Relaxed structures: Al0.25Ga0.75N/In0.25Al0.125Ga0.625N on ZnO(10−10)

Each layer is strained to the substrate's lattice, and an alloy is one quasirandom cell.

A superlattice of the two layers (Al12Ga44In8N64), relaxed in r2SCAN:
128
Lattice="10.428 0 0 0 6.456 0 0 0 22.2304" pbc="T T T"
N 5.902 4.8 0.839
Ga 3.864 1.632 0.929
Ga 9.155 1.613 0.889
Ga 3.911 4.819 0.89
Ga 9.099 4.834 0.863
N 0.692 1.577 0.969
N 0.644 4.878 0.956
N 5.816 1.652 1.052
Ga 1.29 3.239 1.814
N 3.244 3.244 1.819
Al 6.494 3.24 1.817
N 8.411 3.221 1.755
Al 1.3 6.445 1.812
N 3.223 6.438 1.81
Ga 6.486 6.441 1.812
N 8.452 6.455 1.755
N 0.655 0 3.585
Ga 9.108 0.004 3.596
N 0.622 3.225 3.629
Ga 3.919 3.229 3.631
N 5.898 3.207 3.622
Ga 9.08 3.22 3.6
Al 3.893 6.453 3.602
N 5.809 0.025 3.65
Ga 1.297 1.611 4.496
N 3.274 1.577 4.475
Al 6.481 1.607 4.509
N 8.398 1.605 4.486
Ga 1.294 4.842 4.498
N 8.46 4.847 4.488
N 3.275 4.877 4.481
Ga 6.492 4.853 4.523
Ga 3.906 1.615 6.327
N 5.887 1.58 6.322
Ga 9.093 1.612 6.318
N 0.649 1.651 6.329
N 0.659 4.804 6.335
Ga 3.896 4.839 6.334
Ga 9.108 4.842 6.326
N 5.865 4.877 6.369
Ga 1.282 0.002 7.181
N 3.245 0.003 7.206
Al 6.495 0 7.226
Al 1.291 3.226 7.19
Ga 6.487 3.23 7.237
N 8.45 3.228 7.216
N 8.409 6.454 7.207
N 3.219 3.224 7.252
N 0.655 3.23 8.955
Al 3.884 3.231 9.045
N 5.887 6.417 9.028
Ga 9.086 6.447 9.043
N 0.627 6.453 8.992
Ga 3.911 6.453 9.031
Ga 9.113 3.234 9.051
N 5.799 3.269 9.08
Ga 1.288 1.613 9.862
N 3.279 1.634 9.914
Ga 6.493 1.617 9.915
N 8.444 1.617 9.934
Ga 1.29 4.842 9.867
N 3.275 4.822 9.922
Al 6.486 4.842 9.942
N 8.385 4.836 9.937
N 0.538 1.595 11.618
N 0.524 4.863 11.617
Ga 3.979 1.6 11.752
N 5.925 1.612 11.768
Ga 9.053 1.601 11.786
N 5.949 4.849 11.772
Ga 3.991 4.861 11.759
Ga 9.036 4.855 11.784
N 3.372 3.232 12.571
Ga 6.498 0.026 12.748
In 1.253 3.231 12.687
Ga 6.557 3.209 12.708
In 1.321 6.454 12.714
N 3.455 0.002 12.792
N 8.467 0.001 12.783
N 8.52 3.225 12.763
Ga 9.131 0.012 14.646
N 5.804 0.154 14.591
N 6.013 3.087 14.56
In 3.899 3.211 14.608
N 0.635 0.01 14.714
Al 3.918 0.028 14.65
N 0.673 3.219 14.726
Ga 9.131 3.203 14.651
N 3.233 1.488 15.636
Ga 1.282 1.595 15.613
Al 6.544 1.605 15.551
N 8.431 1.599 15.574
N 8.629 4.839 15.578
Ga 1.283 4.863 15.6
In 6.528 4.866 15.552
N 3.271 4.975 15.616
N 0.529 1.635 17.36
Ga 4.004 1.61 17.436
N 5.97 1.617 17.401
Ga 9.044 1.621 17.443
N 0.588 4.822 17.375
Ga 9.105 4.827 17.464
Ga 3.955 4.852 17.465
N 5.888 4.849 17.561
N 3.379 0.019 18.308
In 1.268 0.015 18.441
Ga 6.503 3.239 18.439
N 8.473 3.227 18.441
N 8.526 6.449 18.428
Ga 6.564 6.452 18.417
In 1.334 3.214 18.466
N 3.465 3.216 18.463
Al 3.928 3.247 20.323
Ga 9.125 3.238 20.31
N 5.816 3.362 20.279
N 6.034 6.335 20.275
In 3.919 6.442 20.334
Ga 9.124 6.429 20.325
N 0.626 3.236 20.467
N 0.663 6.446 20.481
N 8.646 1.612 21.246
Al 6.54 4.824 21.237
N 8.441 4.822 21.241
Ga 1.284 1.633 21.348
In 6.537 1.647 21.292
N 3.262 1.76 21.296
N 3.228 4.697 21.299
Ga 1.287 4.822 21.355
